Relaxed surfaces of Ac2SbN (P4/nmm)

Miller indices refer to the conventional cell with roughly a = 5.0 Å, c = 9.7 Å. A slab's termination, or an adsorbate's site, needn't be the most stable one. Unless it was free, the lattice is the bulk crystal's, which may come from another functional.

A (001) slab (8 Ac, 4 N and 4 Sb atoms), relaxed in r2SCAN+rVV10:
16
Lattice="4.9426 0 0 0 4.9426 0 0 0 32.1073" pbc="T T F"
Ac 1.236 1.236 7.957
Sb 3.707 3.707 8.268
N 1.236 1.236 10.262
Ac 3.707 1.236 11.164
Ac 1.236 3.707 11.164
N 3.707 3.707 12.061
Sb 1.236 1.236 14.072
Ac 3.707 3.707 14.429
Ac 1.236 1.236 17.678
Sb 3.707 3.707 18.035
N 1.236 1.236 20.046
Ac 3.707 1.236 20.943
Ac 1.236 3.707 20.943
N 3.707 3.707 21.845
Sb 1.236 1.236 23.839
Ac 3.707 3.707 24.15
